Relaxed point defects in Sb4Se3S3 (P21/m)

Each is one defect in a periodic cell, named by the atoms that it adds and removes. Nearby atoms may have rearranged, and its site needn't be the most stable one. Unless it was free, the lattice is the bulk crystal's, which may come from another functional.

Sn in place of one Sb atom (S18Sb23Se18Sn, charge +1), relaxed in r2SCAN+rVV10:
60
Lattice="11.3658 0 0.0043 0 11.7383 0 -0.2128 0 11.8738" pbc="T T T"
Sb 9.47 4.933 0.235
Sb 9.491 8.842 0.214
Sb 9.445 1.015 0.302
S 4.306 4.929 0.528
S 4.317 8.805 0.529
S 4.047 1.003 0.913
S 10.709 2.99 1.347
S 10.66 6.898 1.314
S 10.707 10.788 1.352
Sb 6.041 6.882 1.627
Sb 6.025 2.981 1.745
Sb 6.013 10.788 1.737
Se 7.899 4.88 2.402
Se 7.896 8.863 2.372
Se 7.882 1.003 2.487
Se 2.042 2.926 3.434
Se 2.033 6.839 3.369
Se 2.044 10.753 3.432
Sb 0.228 0.973 4.218
Sb 0.223 4.88 4.217
Sb 0.227 8.804 4.212
Se 4.994 8.822 4.349
Se 5.009 0.988 4.428
Se 4.994 4.886 4.358
S 9.901 2.915 5.433
S 9.892 6.821 5.422
S 9.895 10.739 5.428
Sb 3.596 6.852 5.516
Sb 3.613 2.952 5.583
Sb 3.622 10.754 5.582
Sb 7.587 0.932 6.288
Sb 7.581 4.822 6.287
Sb 7.592 8.762 6.26
S 1.325 0.956 6.419
S 1.334 4.876 6.413
S 1.328 8.773 6.412
Se 6.215 6.795 7.449
Se 6.218 2.864 7.513
Se 6.227 10.71 7.482
Sb 10.982 2.892 7.643
Sb 10.984 6.806 7.629
Sb 10.977 10.72 7.639
Se 9.174 0.942 8.441
Se 9.166 4.858 8.425
Se 9.163 8.762 8.409
Se 3.298 6.869 9.316
Se 3.34 2.855 9.424
Se 3.359 10.876 9.411
Sb 5.133 8.828 10.15
Sb 5.134 4.911 10.154
S 0.52 8.819 10.44
S 0.475 0.972 10.524
S 0.516 4.891 10.45
Sn 4.863 1.007 10.606
S 6.681 2.779 11.245
S 6.673 10.977 11.242
S 6.871 6.856 11.258
Sb 1.799 6.847 11.506
Sb 1.686 2.937 11.615
Sb 1.684 10.76 11.616

Sn in place of one Sb atom (S18Sb23Se18Sn, atomic moments summing to 0.7 μB), relaxed in r2SCAN+rVV10:
60
Lattice="11.3658 0 0.0043 0 11.7383 0 -0.2128 0 11.8738" pbc="T T T"
Sb 9.445 1.006 0.321
Sb 9.432 4.921 0.33
Sb 9.433 8.833 0.327
S 4.296 0.977 0.546
S 4.298 8.799 0.549
S 4.294 4.896 0.553
S 10.691 2.961 1.391
S 10.683 6.879 1.394
S 10.694 10.791 1.392
Sb 6.051 2.95 1.686
Sb 6.05 6.859 1.681
Sb 6.048 10.765 1.686
Se 7.885 0.984 2.496
Se 7.883 4.894 2.507
Se 7.884 8.815 2.507
Se 2.036 2.931 3.422
Se 2.008 6.857 3.413
Se 2.045 10.785 3.439
Sb 0.216 0.986 4.222
Sb 0.203 4.89 4.229
Sb 0.202 8.821 4.243
Se 5.007 0.978 4.403
Se 4.949 4.911 4.389
Se 4.943 8.806 4.395
S 9.824 2.913 5.435
S 9.906 6.85 5.417
S 9.844 10.778 5.44
Sb 3.593 2.954 5.591
Sb 3.532 6.853 5.585
Sb 3.595 10.752 5.618
Sn 7.509 0.97 6.271
Sb 7.529 4.89 6.301
Sb 7.516 8.775 6.301
S 1.282 0.977 6.441
S 1.309 4.883 6.429
S 1.319 8.809 6.433
Se 6.178 2.978 7.491
Se 6.174 6.823 7.503
Se 6.168 10.682 7.491
Sb 10.96 6.835 7.647
Sb 10.91 2.897 7.658
Sb 10.912 10.77 7.668
Se 9.134 0.972 8.446
Se 9.139 4.893 8.437
Se 9.13 8.788 8.436
Se 3.283 2.926 9.371
Se 3.277 6.838 9.365
Se 3.281 10.75 9.378
Sb 5.122 0.965 10.188
Sb 5.112 4.874 10.181
Sb 5.117 8.801 10.178
S 0.484 0.951 10.495
S 0.479 4.861 10.486
S 0.476 8.777 10.49
S 6.873 2.935 11.322
S 6.883 6.846 11.327
S 6.868 10.756 11.319
Sb 1.739 6.818 11.542
Sb 1.741 2.911 11.553
Sb 1.732 10.731 11.558

Sn in place of one Sb atom (S36Sb47Se36Sn, charge -1), relaxed in r2SCAN+rVV10:
120
Lattice="-11.153 0 -11.8781 11.3658 -11.7383 0.0043 -11.3658 -11.7383 -0.0043" pbc="T T T"
Sb -13.069 -14.675 -11.562
Sb -13.079 -10.764 -11.563
Sb -1.768 -10.764 -11.551
Sb -13.07 -6.851 -11.566
Sb -13.138 -18.59 -11.536
Sb -13.138 -2.938 -11.537
S -6.877 -14.671 -11.357
S -6.814 -10.761 -11.36
S -6.878 -6.854 -11.357
S -6.864 -18.593 -11.336
S -18.23 -14.667 -11.339
S -18.232 -10.76 -11.343
S -11.861 -20.548 -10.495
S -11.828 -16.618 -10.487
S -11.826 -12.709 -10.497
S -0.497 -12.718 -10.489
S -11.828 -8.818 -10.496
S -11.832 -4.911 -10.485
Sb -5.185 -12.671 -10.253
Sb -5.188 -8.852 -10.251
Sb -5.086 -16.611 -10.195
Sb -16.478 -12.718 -10.207
Sb -16.477 -8.801 -10.209
Sb -5.087 -4.909 -10.196
Se -14.644 -14.668 -9.398
Se -3.288 -14.674 -9.366
Se -14.64 -10.762 -9.402
Se -3.319 -10.764 -9.397
Se -14.641 -6.854 -9.397
Se -3.289 -6.848 -9.366
Se -9.129 -20.543 -8.476
Se -9.126 -16.631 -8.477
Se -9.128 -12.716 -8.48
Se 2.238 -12.714 -8.473
Se -9.13 -8.803 -8.48
Se -9.129 -4.891 -8.477
Sb -10.951 -18.582 -7.676
Sb -10.943 -14.675 -7.679
Sb 0.416 -14.669 -7.67
Sb -10.947 -10.757 -7.68
Sb 0.421 -10.757 -7.672
Sb -10.946 -6.839 -7.677
Se -6.186 -22.494 -7.495
Se -6.195 -18.581 -7.501
Se -6.201 -14.666 -7.503
Se -6.197 -10.757 -7.49
Se -6.201 -6.846 -7.503
Se -6.196 -2.931 -7.501
S -12.639 -16.64 -6.453
S -12.65 -12.719 -6.452
S -12.651 -8.801 -6.452
S -1.273 -16.616 -6.447
S -1.278 -12.716 -6.446
S -1.279 -8.804 -6.446
Sb -7.568 -20.536 -6.312
Sb -7.568 -16.62 -6.312
Sb -7.578 -12.711 -6.312
Sb 3.797 -12.71 -6.308
Sb -7.578 -8.797 -6.314
Sb -7.569 -4.886 -6.313
Sb -3.569 -18.577 -5.612
Sb -3.575 -14.674 -5.59
Sb -14.932 -10.767 -5.597
Sb -3.575 -10.766 -5.588
Sb -3.573 -6.857 -5.59
Sb -3.57 -2.95 -5.608
S -9.86 -14.672 -5.461
S 1.512 -14.664 -5.459
S -9.861 -10.76 -5.464
S 1.508 -10.76 -5.455
S 1.51 -6.856 -5.46
S -9.861 -6.849 -5.46
Se -4.929 -20.527 -4.413
Se -4.949 -16.63 -4.407
Se -4.95 -12.718 -4.399
Se -4.95 -8.809 -4.402
Se -4.948 -4.898 -4.407
Se -4.932 -0.997 -4.411
Sb -0.193 -16.625 -4.229
Sb -11.568 -12.723 -4.235
Sb -0.189 -12.717 -4.232
Sb -11.571 -8.803 -4.235
Sb -0.189 -8.808 -4.233
Sb -0.192 -4.901 -4.231
Se -2.015 -18.575 -3.436
Se -2.012 -14.67 -3.427
Se -13.384 -10.761 -3.425
Se -2.009 -10.76 -3.427
Se -2.013 -6.849 -3.426
Se -2.013 -2.943 -3.436
Se 3.474 -12.763 -2.561
Se 3.477 -8.757 -2.558
Se -7.882 -16.619 -2.501
Se 3.486 -16.637 -2.497
Se -7.875 -12.711 -2.506
Se -7.874 -8.807 -2.508
Sn 5.48 -10.762 -1.841
Sb -6.074 -18.609 -1.73
Sb -6.038 -14.678 -1.689
Sb 5.29 -14.648 -1.727
Sb -6.041 -10.76 -1.696
Sb -6.039 -6.844 -1.69
S 0.685 -18.593 -1.405
S 0.67 -14.689 -1.382
S -10.682 -10.756 -1.404
S 0.712 -10.759 -1.43
S 0.671 -6.823 -1.384
S 0.686 -2.919 -1.404
S -4.283 -16.618 -0.561
S -4.287 -12.713 -0.56
S -4.288 -8.806 -0.563
S -4.283 -4.899 -0.561
S 7.127 -12.765 -0.541
S 7.123 -8.756 -0.54
Sb 2.001 -12.712 -0.393
Sb 2 -8.804 -0.394
Sb 1.938 -20.538 -0.336
Sb 1.922 -16.636 -0.328
Sb -9.428 -12.712 -0.338
Sb 1.921 -4.878 -0.327

One interstitial H atom (HS18Sb24Se18, charge +1), loosely relaxed in r2SCAN+rVV10:
61
Lattice="11.3658 0 0.0043 0 11.7383 0 -0.2128 0 11.8738" pbc="T T T"
Sb 9.479 4.919 0.337
Sb 9.503 8.865 0.299
Sb 9.222 1.044 0.395
S 4.199 4.847 0.547
S 4.289 0.992 0.574
S 4.276 8.842 0.558
S 10.674 10.844 1.327
S 10.652 2.94 1.378
S 10.697 6.904 1.417
Sb 5.999 2.957 1.743
Sb 5.98 10.762 1.723
Sb 6.164 6.886 1.793
Se 7.898 4.906 2.528
Se 7.899 8.832 2.504
Se 7.821 0.994 2.587
Se 1.995 2.967 3.43
Se 1.995 10.777 3.427
Se 1.997 6.87 3.452
Sb 0.187 1.008 4.223
Sb 0.173 4.925 4.236
Sb 0.176 8.822 4.231
Se 4.929 1.017 4.415
Se 4.941 4.933 4.416
Se 4.942 8.837 4.417
S 9.822 10.778 5.449
S 9.837 2.942 5.454
S 9.848 6.861 5.457
Sb 3.552 2.972 5.594
Sb 3.562 6.884 5.606
Sb 3.539 10.801 5.589
Sb 7.552 0.965 6.347
Sb 7.541 4.871 6.32
Sb 7.544 8.79 6.314
S 1.281 0.987 6.428
S 1.257 8.821 6.446
S 1.259 4.896 6.45
Se 6.165 2.927 7.517
Se 6.177 6.827 7.516
Se 6.17 10.738 7.51
Sb 10.909 2.954 7.66
Sb 10.945 6.846 7.663
Sb 10.9 10.739 7.655
Se 9.112 0.98 8.494
Se 9.125 4.893 8.477
Se 9.119 8.797 8.473
H 1.412 0.983 9.436
Se 3.291 2.949 9.388
Se 3.282 6.862 9.421
Se 3.322 10.739 9.39
Sb 5.174 0.974 10.223
Sb 5.11 4.933 10.201
Sb 5.147 8.765 10.201
S 0.563 0.916 10.497
S 0.493 8.774 10.529
S 0.507 4.908 10.561
S 6.858 2.948 11.389
S 6.817 6.83 11.357
S 6.857 10.791 11.375
Sb 1.937 3.087 11.642
Sb 1.717 6.844 11.623
Sb 1.885 10.623 11.606

One interstitial H atom (HS18Sb24Se18, charge -1), loosely relaxed in r2SCAN+rVV10:
61
Lattice="11.3658 0 0.0043 0 11.7383 0 -0.2128 0 11.8738" pbc="T T T"
Sb 9.563 1.085 0.167
Sb 9.314 4.905 0.338
Sb 9.245 8.691 0.296
Sb 1.628 10.283 0.334
S 4.314 8.774 0.523
S 4.382 1.009 0.568
S 4.382 4.923 0.566
S 10.667 6.854 1.342
S 10.696 2.957 1.41
H 1.428 8.881 1.396
S 10.66 10.81 1.351
Sb 6.061 10.822 1.636
Sb 6.08 2.884 1.657
Sb 6.052 6.831 1.68
Se 7.93 0.961 2.432
Se 7.901 8.84 2.529
Se 7.906 4.903 2.564
Se 2.039 6.861 3.442
Se 2.026 2.962 3.453
Se 2.045 10.846 3.534
Sb 0.203 4.928 4.242
Sb 0.267 8.85 4.207
Sb 0.202 1.044 4.255
Se 4.959 1.028 4.386
Se 4.95 4.931 4.391
Se 4.942 8.85 4.39
S 9.864 2.959 5.446
S 9.879 6.852 5.431
S 9.88 10.764 5.443
Sb 3.598 2.98 5.606
Sb 3.586 6.881 5.615
Sb 3.695 10.813 5.701
Sb 7.614 0.983 6.175
Sb 7.592 8.762 6.234
Sb 7.575 4.874 6.267
S 1.295 4.913 6.448
S 1.305 8.82 6.443
S 1.276 0.998 6.481
Se 6.219 2.902 7.44
Se 6.245 10.757 7.399
Se 6.207 6.834 7.463
Sb 10.934 2.883 7.703
Sb 10.94 6.813 7.652
Sb 10.962 10.738 7.659
Se 9.107 0.962 8.385
Se 9.104 4.897 8.444
Se 9.119 8.795 8.418
Se 3.267 6.811 9.346
Se 3.29 2.928 9.381
Se 3.296 10.799 9.376
Sb 5.054 0.893 10.139
Sb 4.993 8.893 10.108
Sb 5.082 4.835 10.169
S 0.316 1.184 10.415
S 0.421 4.859 10.403
S 0.525 8.729 10.431
S 6.949 2.994 11.328
S 6.872 10.732 11.274
S 7.029 6.859 11.391
Sb 1.568 2.913 11.53
Sb 1.64 6.763 11.492

One S vacancy (S17Sb24Se18, charge +2), relaxed in r2SCAN+rVV10:
59
Lattice="11.3658 0 0.0043 0 11.7383 0 -0.2128 0 11.8738" pbc="T T T"
Sb 9.508 8.852 0.235
Sb 9.189 1.008 0.288
Sb 9.519 4.892 0.255
S 4.05 4.755 0.497
S 4.072 8.91 0.51
S 4.341 0.98 0.593
S 10.622 10.851 1.244
S 10.599 2.894 1.309
S 10.699 6.876 1.382
Sb 6.005 2.92 1.737
Sb 6.022 10.79 1.737
Sb 6.251 6.856 1.873
Se 7.821 0.984 2.535
Se 7.936 4.895 2.492
Se 7.943 8.807 2.492
Se 2.021 2.956 3.359
Se 2.027 6.864 3.418
Se 2.021 10.76 3.36
Sb 0.197 0.996 4.153
Sb 0.195 4.927 4.187
Sb 0.19 8.805 4.191
Se 4.995 1 4.404
Se 4.984 4.929 4.397
Se 4.985 8.82 4.403
S 9.867 2.926 5.429
S 9.888 6.851 5.426
S 9.861 10.77 5.44
Sb 3.567 2.957 5.526
Sb 3.56 10.783 5.534
Sb 3.59 6.871 5.578
S 1.326 0.978 6.334
Sb 7.57 4.862 6.331
Sb 7.561 8.786 6.342
Sb 7.584 0.952 6.426
S 1.304 4.878 6.387
S 1.303 8.818 6.388
Se 6.186 2.928 7.54
Se 6.196 6.815 7.538
Se 6.184 10.718 7.55
Sb 11.003 2.933 7.606
Sb 10.999 6.834 7.625
Sb 10.993 10.732 7.618
Se 9.202 4.874 8.441
Se 9.217 0.968 8.536
Se 9.197 8.794 8.454
Se 3.225 2.853 9.327
Se 3.217 10.826 9.336
Se 3.201 6.839 9.401
Sb 5.037 4.918 10.125
Sb 5.035 8.761 10.136
Sb 5.168 0.969 10.198
S 0.504 4.86 10.581
S 0.51 8.789 10.594
S 6.8 2.971 11.35
S 6.603 6.842 11.334
S 6.824 10.727 11.354
Sb 2.04 3.111 11.633
Sb 2.042 10.535 11.649
Sb 1.643 6.818 11.656

One S vacancy (S17Sb24Se18), relaxed in r2SCAN+rVV10:
59
Lattice="11.3658 0 0.0043 0 11.7383 0 -0.2128 0 11.8738" pbc="T T T"
Sb 9.462 1.002 0.349
Sb 9.442 4.916 0.321
Sb 9.437 8.836 0.329
S 4.299 0.981 0.552
S 4.28 4.892 0.555
S 4.278 8.808 0.559
S 10.684 2.981 1.402
S 10.691 6.877 1.395
S 10.682 10.773 1.416
Sb 6.058 2.94 1.683
Sb 6.035 6.854 1.701
Sb 6.056 10.78 1.68
Se 7.883 0.988 2.51
Se 7.875 4.905 2.499
Se 7.875 8.805 2.505
Se 2.006 2.919 3.413
Se 2.047 6.856 3.434
Se 2.01 10.808 3.456
Sb 0.216 4.906 4.18
Sb 0.214 8.827 4.199
Se 4.97 0.992 4.339
Se 4.964 4.897 4.446
Se 4.95 8.825 4.431
Sb 0.317 1.005 4.507
S 9.772 2.964 5.374
S 9.892 6.85 5.429
S 9.817 10.754 5.381
Sb 3.543 2.894 5.55
Sb 3.571 6.849 5.614
Sb 3.585 10.814 5.57
Sb 7.527 0.961 6.235
Sb 7.578 4.883 6.285
Sb 7.584 8.783 6.285
S 1.289 4.878 6.404
S 1.278 8.809 6.428
Se 6.179 2.925 7.445
Se 6.253 6.85 7.544
Se 6.191 10.733 7.463
Sb 10.863 2.876 7.552
Sb 11.027 6.835 7.616
Sb 10.888 10.786 7.576
Se 9.072 0.966 8.419
Se 9.183 4.845 8.449
Se 9.196 8.824 8.445
Se 3.274 2.926 9.372
Se 3.284 6.842 9.363
Se 3.274 10.76 9.379
Sb 5.105 0.971 10.183
Sb 5.117 4.879 10.199
Sb 5.115 8.798 10.203
S 0.452 0.951 10.502
S 0.479 4.862 10.48
S 0.482 8.788 10.479
S 6.872 2.942 11.32
S 6.845 6.849 11.328
S 6.871 10.756 11.317
Sb 1.744 6.824 11.533
Sb 1.724 2.907 11.552
Sb 1.727 10.74 11.557

One S vacancy (S17Sb24Se18, charge -2), loosely relaxed in r2SCAN+rVV10:
59
Lattice="11.3658 0 0.0043 0 11.7383 0 -0.2128 0 11.8738" pbc="T T T"
Sb 9.51 8.72 0.182
Sb 9.178 0.978 0.279
Sb 9.411 4.835 0.34
S 4.382 0.941 0.566
S 4.353 4.877 0.592
S 4.319 8.806 0.582
S 10.72 10.838 1.059
S 10.652 2.868 1.348
S 10.714 6.793 1.415
Sb 6.081 6.881 1.646
Sb 5.971 2.923 1.664
Sb 6.049 10.693 1.654
Se 7.86 0.954 2.521
Se 7.894 4.88 2.505
Se 7.968 8.793 2.453
Se 1.998 10.787 3.429
Se 2.024 2.949 3.471
Se 2.021 6.875 3.486
Sb 0.168 0.951 4.305
Sb 0.242 4.913 4.254
Sb 0.169 8.836 4.308
Se 4.99 1.028 4.387
Se 4.985 4.947 4.413
Se 4.976 8.84 4.383
S 9.815 10.81 5.438
S 9.908 2.958 5.529
S 9.893 6.889 5.487
Sb 3.63 2.974 5.594
Sb 3.612 6.91 5.627
Sb 3.611 10.807 5.569
Sb 7.732 0.941 6.318
Sb 7.593 4.88 6.325
Sb 7.685 8.813 6.254
S 1.314 0.995 6.508
S 1.332 4.906 6.468
S 1.336 8.82 6.476
Se 6.272 10.752 7.436
Se 6.266 2.906 7.507
Se 6.247 6.861 7.487
Sb 11.033 3.064 7.726
Sb 10.976 6.968 7.763
Sb 11.041 10.896 7.883
Se 9.151 4.929 8.49
Se 9.142 8.844 8.483
Se 9.212 1.018 8.569
Se 3.3 10.82 9.245
Se 3.24 2.856 9.423
Se 3.243 6.798 9.419
Sb 5.067 0.933 10.143
Sb 5.064 4.86 10.198
Sb 5.014 8.772 10.196
S 0.31 8.379 10.419
S 0.461 4.675 10.481
Sb 1.04 11.382 10.834
S 6.906 2.96 11.35
S 6.87 6.843 11.26
S 6.928 10.73 11.308
Sb 1.583 2.62 11.562
Sb 1.542 6.665 11.602

One S vacancy (S17Sb24Se18, charge -1, atomic moments summing to 0.5 μB), loosely relaxed in r2SCAN+rVV10:
59
Lattice="11.3658 0 0.0043 0 11.7383 0 -0.2128 0 11.8738" pbc="T T T"
Sb 9.579 8.712 0.133
Sb 9.164 1.018 0.285
Sb 9.449 4.832 0.335
S 4.382 0.965 0.615
S 4.383 4.857 0.645
S 4.349 8.775 0.655
S 10.827 10.845 0.988
S 10.673 2.865 1.343
S 10.731 6.805 1.41
Sb 6.009 2.911 1.701
Sb 6.137 6.868 1.689
Sb 6.089 10.656 1.695
Se 8.018 8.802 2.449
Se 7.92 0.915 2.548
Se 7.945 4.877 2.52
Se 2.032 10.788 3.401
Se 2.032 2.973 3.458
Se 2.028 6.883 3.477
Sb 0.227 1.003 4.209
Sb 0.199 8.829 4.237
Sb 0.202 4.941 4.264
Se 4.981 1.03 4.412
Se 4.975 4.95 4.403
Se 4.972 8.846 4.393
S 9.826 10.801 5.417
S 9.896 2.965 5.489
S 9.875 6.882 5.458
Sb 3.613 2.985 5.605
Sb 3.622 6.899 5.623
Sb 3.579 10.808 5.581
Sb 7.595 8.813 6.237
Sb 7.597 0.975 6.346
Sb 7.602 4.888 6.314
S 1.313 0.997 6.428
S 1.294 8.838 6.445
S 1.312 4.905 6.464
Se 6.224 2.938 7.531
Se 6.23 6.855 7.489
Se 6.221 10.743 7.484
Sb 11.007 3.03 7.689
Sb 10.962 6.938 7.727
Sb 10.955 10.827 7.657
Se 9.131 8.842 8.428
Se 9.181 1.005 8.517
Se 9.152 4.917 8.48
Se 3.227 2.845 9.447
Se 3.259 6.784 9.446
Se 3.241 10.805 9.417
Sb 5.058 0.91 10.192
Sb 5.056 4.858 10.235
Sb 5.034 8.74 10.271
S 0.326 8.393 10.42
S 0.469 4.66 10.517
Sb 0.894 11.521 10.756
S 6.871 6.834 11.268
S 6.92 10.739 11.331
S 6.943 2.934 11.384
Sb 1.681 2.654 11.64
Sb 1.536 6.666 11.618

One S vacancy (S17Sb24Se18, charge +1, atomic moments summing to 0.5 μB), loosely relaxed in r2SCAN+rVV10:
59
Lattice="11.3658 0 0.0043 0 11.7383 0 -0.2128 0 11.8738" pbc="T T T"
Sb 9.226 1.009 0.314
Sb 9.481 4.931 0.292
Sb 9.444 8.875 0.305
S 4.073 8.919 0.489
S 4.285 0.983 0.571
S 4.3 4.878 0.591
S 10.685 10.87 1.221
S 10.586 2.966 1.379
S 10.691 6.857 1.399
Sb 5.905 2.959 1.682
Sb 6.106 10.819 1.744
Sb 6.117 6.808 1.768
Se 7.853 1.004 2.541
Se 7.85 4.924 2.468
Se 7.931 8.816 2.51
Se 2.04 2.945 3.374
Se 2.027 6.872 3.434
Se 2.038 10.763 3.38
Sb 0.223 0.99 4.177
Sb 0.225 4.908 4.201
Sb 0.193 8.823 4.208
Se 5 1.002 4.423
Se 4.973 4.923 4.417
Se 4.985 8.833 4.411
S 9.891 2.923 5.436
S 9.903 6.854 5.422
S 9.901 10.777 5.457
Sb 3.557 2.952 5.561
Sb 3.591 6.882 5.589
Sb 3.58 10.792 5.56
Sb 7.587 4.858 6.307
Sb 7.584 8.792 6.32
Sb 7.597 0.947 6.394
S 1.329 0.981 6.378
S 1.322 4.883 6.411
S 1.309 8.812 6.408
Se 6.22 2.918 7.525
Se 6.226 6.833 7.514
Se 6.209 10.724 7.539
Sb 11.004 2.935 7.626
Sb 10.986 6.835 7.634
Sb 11.008 10.724 7.649
Se 9.186 4.875 8.436
Se 9.236 0.966 8.524
Se 9.197 8.797 8.467
Se 3.177 10.855 9.306
Se 3.25 2.93 9.352
Se 3.249 6.795 9.398
Sb 5.049 8.751 10.146
Sb 5.098 1.005 10.196
Sb 5.075 4.877 10.194
S 0.421 4.858 10.479
S 0.543 8.689 10.592
S 6.814 2.93 11.349
S 6.716 6.97 11.308
Sb 1.568 2.822 11.406
S 6.876 10.757 11.351
Sb 1.691 6.71 11.625
Sb 2.014 10.484 11.606
